Relaxed point defects in HgMgIn4Se8 (P-4)

Each is one defect in a periodic cell, named by the atoms that it adds and removes. Nearby atoms may have rearranged, and its site needn't be the most stable one. Unless it was free, the lattice is the bulk crystal's, which may come from another functional.

One In vacancy (Hg5In19Mg5Se40, net moment 1 μB), relaxed in r2SCAN+rVV10:
69
Lattice="0 0 -11.5621 -11.7193 -5.8597 0 -17.579 5.8597 -11.5621" pbc="T T T"
Se -19.168 4.527 -21.505
In -17.556 2.942 -20.2
Se -21.871 -1.336 -18.911
Se -19.143 1.333 -18.911
Se -25.06 1.377 -18.884
Se -16.004 4.534 -18.872
In -23.472 -0.007 -17.356
In -17.541 0.003 -17.356
Mg -20.532 2.894 -17.393
Mg -14.647 2.928 -17.363
Se -10.322 1.615 -15.858
Se -18.972 4.241 -15.858
Se -18.916 -1.572 -15.807
Se -22.098 1.569 -15.807
Se -16.243 1.622 -15.792
Se -13.052 4.234 -15.792
In -20.507 -0.002 -14.464
In -8.671 0.102 -14.545
In -26.329 -0.064 -14.417
In -14.685 0.06 -14.417
Se -10.294 -1.54 -13.381
Se -22.066 -1.646 -13.166
Se -18.948 1.643 -13.166
Se -16.168 -1.591 -13.058
Se -24.845 1.588 -13.058
Se -13.089 1.658 -13.106
Se -7.15 1.669 -13.134
Se -16.206 4.198 -13.106
Hg -11.65 -0.014 -11.683
In -14.548 -3.041 -11.642
In -8.887 -2.823 -11.642
Hg -23.382 -0.041 -11.514
Hg -17.632 0.037 -11.514
Hg -5.858 -0.002 -11.483
In -14.647 2.928 -11.462
In -8.789 2.9 -11.538
In -20.505 2.956 -11.538
Se -10.873 -3.786 -10.133
Se -12.562 -2.077 -10.133
Se -19.227 -1.374 -9.924
Se -7.558 -1.367 -9.931
Se -25.073 -1.325 -9.898
Se -15.941 1.322 -9.898
Se -10.126 1.329 -9.943
Se -21.787 1.37 -9.924
Se -4.157 1.364 -9.931
In -17.543 -2.924 -8.681
In -5.892 -2.939 -8.681
In -11.739 2.914 -8.638
Se -4.264 -1.367 -7.388
Se -7.451 1.363 -7.388
Se -15.954 -1.38 -7.322
Se -13.291 1.322 -7.31
Se -12.858 -4.047 -7.245
Se -10.577 -1.816 -7.245
In -5.858 -0.002 -5.866
In -11.749 -5.802 -5.765
Mg -20.482 -2.897 -5.831
In -11.686 -0.061 -5.765
Mg -14.578 -2.929 -5.743
Mg -8.857 -2.934 -5.743
Se -16.252 -4.29 -4.293
Se -7.183 -1.573 -4.293
Se -10.311 -4.353 -4.145
Se -13.124 -1.51 -4.145
In -3.044 -0.105 -2.983
Se -13.141 -4.323 -1.819
Se -4.566 -1.672 -1.572
Hg -0.066 0.01 -0.121
